Relaxed point defects in Zn2GeSiN4 (P21)

Each is one defect in a periodic cell, named by the atoms that it adds and removes. Nearby atoms may have rearranged, and its site needn't be the most stable one. Unless it was free, the lattice is the bulk crystal's, which may come from another functional.

W in place of one Ge atom (Ge7N32Si8WZn16, charge -4), loosely relaxed in HSE06:
64
Lattice="-5.3192 5.0975 -6.3381 -5.3192 -5.0975 -6.3381 -5.3658 5.0975 6.3457" pbc="T T T"
Zn -10.115 0.004 -10.329
Ge -7.568 0.006 -8.755
N -7.62 1.802 -8.81
Zn -10.817 2.616 -8.787
N -8.577 -0.55 -7.262
Zn -8.466 2.582 -7.234
Si -10.21 -0.01 -7.135
N -10.324 1.724 -6.945
N -5.715 -0.83 -5.792
N -10.945 4.282 -5.696
N -5.633 4.287 -5.711
Si -5.722 -2.582 -5.564
Zn -7.568 0.013 -5.613
Si -11.04 2.543 -5.589
Si -5.747 2.549 -5.564
N -7.405 -3.04 -5.47
N -12.676 2.033 -5.52
N -7.412 2.043 -5.467
Zn -7.486 5.134 -5.534
Zn -12.854 5.119 -5.443
N -4.879 -3.126 -4.207
N -10.187 2.034 -4.143
N -4.978 2.097 -4.088
Zn -5.215 0.025 -3.951
Ge -8.412 2.566 -3.994
Zn -10.238 5.101 -3.964
Zn -10.313 -0.035 -3.948
N -13.67 4.208 -3.858
N -8.321 4.414 -3.873
N -8.328 -0.66 -3.849
Zn -11.201 7.686 -2.465
N -2.271 1.749 -2.413
N -7.716 1.883 -2.43
Ge -7.58 5.148 -2.359
N -7.618 6.994 -2.449
Ge -2.219 -0.183 -2.347
Ge -7.652 0.037 -2.262
Zn -11.114 2.512 -2.346
Zn -5.79 2.562 -2.303
N -11.13 4.562 -2.211
N -5.81 4.601 -2.198
N -5.888 -0.466 -2.113
N -8.627 4.588 -0.941
N -8.6 -0.52 -0.782
Zn -3.143 2.511 -0.803
Si -10.29 5.087 -0.765
Zn -8.496 7.646 -0.764
N -3.269 -0.473 -0.738
Si -10.244 0.005 -0.692
Si -4.924 0.007 -0.72
N -10.37 1.748 -0.606
N -5.026 1.751 -0.591
Zn -8.47 2.556 -0.634
N -10.371 6.825 -0.563
N -5.538 4.268 0.573
Zn -7.389 5.073 0.632
Si -5.773 2.532 0.809
N -7.376 1.992 0.909
N -8.674 5.154 2.095
N -4.816 2.034 2.202
Ge -8.448 7.358 2.347
Ge -3.054 2.583 2.358
W -8.453 3.342 2.386
N -5.693 4.598 4.225

W in place of one Ge atom (Ge7N32Si8WZn16, charge -3, atomic moments summing to 0.9 μB), loosely relaxed in HSE06:
64
Lattice="-5.3192 5.0975 -6.3381 -5.3192 -5.0975 -6.3381 -5.3658 5.0975 6.3457" pbc="T T T"
Zn -10.167 -0.002 -10.303
Ge -7.698 0.118 -8.905
Zn -11.077 2.544 -8.678
N -7.459 2.862 -8.497
N -8.589 -0.537 -7.274
Si -10.229 -0.019 -7.131
N -10.357 1.731 -6.937
Zn -8.53 2.608 -6.95
N -5.662 -0.818 -5.772
N -5.638 4.257 -5.776
N -11.003 4.279 -5.712
Zn -7.529 -0.016 -5.646
Si -11.082 2.531 -5.566
Si -5.73 2.516 -5.582
Zn -7.494 5.121 -5.569
N -7.409 -3.046 -5.5
Si -5.739 -2.551 -5.549
Zn -12.884 5.073 -5.488
N -7.389 2.014 -5.404
N -4.906 1.966 -4.15
N -5.002 -3.078 -4.105
N -10.188 2.063 -4.143
Zn -4.913 -0.087 -4
Zn -10.223 0.023 -4.015
Ge -8.413 2.571 -3.963
Zn -10.297 5.085 -3.952
N -8.299 -0.679 -3.891
N -13.735 4.135 -3.942
N -8.341 4.418 -3.88
N -2.312 1.675 -2.465
N -7.692 6.965 -2.455
Ge -2.26 -0.292 -2.363
N -7.691 1.866 -2.423
Zn -5.758 2.535 -2.383
Zn -10.932 7.697 -2.358
Ge -7.605 0.014 -2.326
Zn -11.174 2.508 -2.33
Ge -7.61 5.115 -2.344
N -5.834 -0.506 -2.167
N -11.198 4.558 -2.217
N -5.835 4.583 -2.196
N -8.598 -0.52 -0.853
Zn -3.127 2.524 -0.862
N -8.647 4.573 -0.915
N -3.34 -0.434 -0.764
Si -10.26 0.004 -0.77
Si -10.323 5.056 -0.807
Si -4.966 0.018 -0.733
Zn -8.49 2.557 -0.688
Zn -8.488 7.641 -0.735
N -10.363 1.743 -0.555
N -5.035 1.765 -0.646
N -10.365 6.805 -0.597
N -5.602 4.286 0.596
Si -5.72 2.542 0.736
N -7.326 2.002 0.844
Zn -7.542 4.997 0.759
N -7.384 7.04 0.843
N -4.832 2.039 2.173
Ge -3.062 2.571 2.318
Ge -8.434 7.427 2.349
N -8.438 4.405 2.352
W -8.33 2.218 2.61
N -5.681 4.703 4.09
